Relaxed crystal structures

SiAsN3 (P21), relaxed in r2SCAN+rVV10:
{"group": "P2_1", "cell": {"a": 5.393, "b": 4.842, "c": 5.398, "beta": 119.62}, "sites": [["Si", "2a", 0.1644, 0, 0.1661], ["As", "2a", 0.5034, 0.4949, 0.1826], ["N", "2a", 0.1582, 0.3458, 0.0783], ["N", "2a", 0.2363, 0.9069, 0.4901], ["N", "2a", 0.4155, 0.8562, 0.0837]]}

BeSiO3 (P21), relaxed in r2SCAN+rVV10:
{"group": "P2_1", "cell": {"a": 5.178, "b": 4.567, "c": 5.149, "beta": 120.92}, "sites": [["Si", "2a", 0.1901, 0, 0.1731], ["Be", "2a", 0.5048, 0.5164, 0.158], ["O", "2a", 0.148, 0.3479, 0.06], ["O", "2a", 0.2808, 0.9465, 0.5084], ["O", "2a", 0.4125, 0.8574, 0.0715]]}
